Relaxed point defects in In7AlSb8 (F-43m)

Each is one defect in a periodic cell, named by the atoms that it adds and removes. Nearby atoms may have rearranged, and its site needn't be the most stable one. Unless it was free, the lattice is the bulk crystal's, which may come from another functional.

One interstitial P atom (Al4In28PSb32, charge -3), relaxed in r2SCAN+rVV10:
65
Lattice="0 12.9466 0 -12.9466 0 0 0 0 12.9466" pbc="T T T"
Al -0.02 6.452 0.101
In -9.722 9.703 0.082
Sb -8.052 1.537 1.565
Sb -1.647 1.627 1.617
Sb -11.389 4.843 1.565
Sb -4.852 4.833 1.615
Sb -1.627 8.035 1.561
Sb -8.046 8.081 1.621
Sb -11.345 11.386 1.615
Sb -4.939 11.37 1.562
In -6.505 3.233 3.234
In -0.051 3.277 3.246
In -9.706 6.436 3.169
In -3.196 6.428 3.239
In -0.03 9.715 3.164
In -3.246 12.916 3.233
In -6.504 9.724 3.271
In -9.698 12.916 3.271
Sb -11.321 8.097 4.683
Sb -11.419 1.57 4.821
Sb -4.877 1.599 4.843
Sb -4.901 8.003 4.821
Sb -8.051 4.899 4.92
Sb -1.525 4.954 4.938
Sb -1.573 11.369 4.913
Sb -8.192 11.23 4.957
Al -0.048 0.115 6.438
In -9.716 3.126 6.433
In -3.219 3.256 6.404
Al -6.356 6.428 6.439
In -3.343 9.709 6.429
In -6.511 12.916 6.449
In -12.767 6.658 6.669
In -9.839 9.573 6.656
Sb -1.624 1.601 8.019
Sb -4.875 4.848 8.023
Sb -7.779 8.004 7.987
Sb -11.422 11.629 7.984
Sb -8.048 1.619 8.097
Sb -11.269 4.685 8.09
Sb -1.793 8.151 8.093
Sb -4.851 11.383 8.09
P -11.268 8.143 8.206
In -9.77 6.637 9.603
In -12.778 9.632 9.607
In -3.207 0.008 9.721
In -9.721 0.054 9.708
In -0.005 3.192 9.698
In -6.471 3.266 9.721
In -3.276 6.459 9.701
In -6.401 9.703 9.708
Sb -8.142 4.908 11.274
Sb -1.563 11.28 11.267
Sb -4.934 1.541 11.379
Sb -11.341 1.619 11.366
Sb -1.545 4.923 11.366
Sb -4.847 8.076 11.368
Sb -8.075 11.338 11.357
Sb -11.401 8.011 11.625
In -0.045 -0.001 12.93
In -9.687 3.24 12.936
In -3.239 3.241 12.897
In -6.482 6.442 12.931
In -3.229 9.739 12.934
Al -6.514 12.909 12.926

One interstitial P atom (Al4In28PSb32, charge -1), relaxed in r2SCAN+rVV10:
65
Lattice="0 12.9466 0 -12.9466 0 0 0 0 12.9466" pbc="T T T"
In -3.185 3.303 0.022
In -6.415 6.521 0.013
Al -0.138 6.531 0.035
In -3.102 9.522 0.101
Sb -11.435 4.877 1.349
Sb -4.809 11.396 1.416
Sb -8.061 1.463 1.532
Sb -8.117 8.151 1.533
Sb -1.608 1.597 1.586
Sb -11.369 11.268 1.614
Sb -4.808 4.918 1.688
Sb -1.826 7.682 1.816
In -9.909 6.52 2.985
In -6.5 9.889 3.035
In -6.553 3.248 3.114
In -12.914 3.259 3.128
In -0.165 9.584 3.076
In -9.794 -0.001 3.232
In -3.305 0.028 3.219
In -4.022 5.857 4.259
Sb -8.212 5.048 4.601
Sb -11.329 8.167 4.748
Sb -4.813 1.753 4.835
Sb -8.068 11.399 4.809
Sb -1.515 11.42 4.787
Sb -11.379 1.636 4.89
Sb -1.507 4.808 4.906
Sb -5.037 8.39 4.886
P -5.584 4.787 6.187
Al -6.733 6.768 6.166
In -6.409 0.076 6.406
In -9.639 3.356 6.351
In -12.85 6.532 6.434
In -9.608 9.663 6.404
In -3.189 9.867 6.432
Al -12.806 12.835 6.388
In -2.782 2.885 6.507
Sb -8.024 1.735 8
Sb -1.559 8.186 7.99
Sb -11.241 11.342 7.959
Sb -11.29 4.865 8.069
Sb -8.084 8.005 8.091
Sb -4.83 11.418 8.096
Sb -1.317 1.25 8.17
Sb -4.278 4.499 8.286
In -9.646 0.078 9.592
In -6.46 9.737 9.641
In -12.905 3.234 9.685
In -6.359 3.238 9.696
In -3.115 6.611 9.695
In -12.877 9.766 9.653
In -9.753 6.466 9.785
In -3.239 12.929 9.842
Sb -11.289 1.6 11.294
Sb -7.996 4.874 11.306
Sb -1.54 4.93 11.329
Sb -4.833 8.135 11.288
Sb -8.035 11.417 11.285
Sb -11.454 8.041 11.4
Sb -1.604 11.235 11.374
Sb -4.897 1.599 11.461
In -9.726 9.76 12.842
In -9.624 3.202 12.879
In -12.917 12.924 12.914
Al -6.457 12.913 12.892

One interstitial P atom (Al4In28PSb32, charge -2, atomic moments summing to 0.5 μB), relaxed in r2SCAN+rVV10:
65
Lattice="0 12.9466 0 -12.9466 0 0 0 0 12.9466" pbc="T T T"
Al -0.035 6.435 0.115
In -9.728 9.731 0.086
Sb -8.05 1.536 1.557
Sb -1.648 1.631 1.63
Sb -11.398 4.798 1.552
Sb -4.851 4.843 1.622
Sb -1.624 8.036 1.573
Sb -8.057 8.085 1.614
Sb -11.339 11.425 1.619
Sb -4.936 11.36 1.559
In -9.7 6.394 3.126
In -0.03 9.743 3.145
In -6.493 3.219 3.222
In -3.248 12.91 3.228
In -9.697 0.004 3.292
In -0.038 3.242 3.284
In -3.198 6.43 3.253
In -6.493 9.714 3.264
Sb -11.314 8.083 4.618
Sb -4.869 1.595 4.84
Sb -4.897 8.006 4.843
Sb -11.409 1.559 4.91
Sb -8.033 4.901 4.895
Sb -1.537 4.933 4.939
Sb -8.158 11.254 4.932
Sb -1.581 11.36 4.91
In -3.197 3.215 6.419
Al -6.33 6.385 6.435
In -3.358 9.739 6.442
In -6.527 0.011 6.46
Al -0.039 0.023 6.477
In -9.726 3.223 6.454
In -9.737 9.485 6.537
In -12.84 6.728 6.582
Sb -1.56 1.596 8.034
Sb -4.875 4.796 8.026
Sb -7.739 7.981 7.984
Sb -11.4 11.435 7.981
Sb -8.115 1.624 8.102
Sb -11.278 4.864 8.082
Sb -1.818 8.146 8.106
Sb -4.858 11.423 8.095
P -11.244 8.196 8.169
In -3.195 0.037 9.724
In -6.496 3.234 9.731
In -12.935 3.284 9.678
In -3.303 6.433 9.702
In -9.715 6.71 9.665
In -12.889 9.603 9.701
In -6.396 9.723 9.701
In -9.749 12.923 9.69
Sb -11.343 1.629 11.298
Sb -8.136 4.903 11.284
Sb -1.59 11.31 11.312
Sb -4.934 1.542 11.392
Sb -1.564 4.929 11.379
Sb -4.856 8.076 11.354
Sb -8.072 11.336 11.356
Sb -11.414 8.011 11.629
In -0.028 0.047 12.922
In -9.691 3.212 12.909
In -3.244 3.24 12.912
In -6.478 6.444 12.935
In -3.242 9.718 12.94
Al -6.511 12.904 12.93
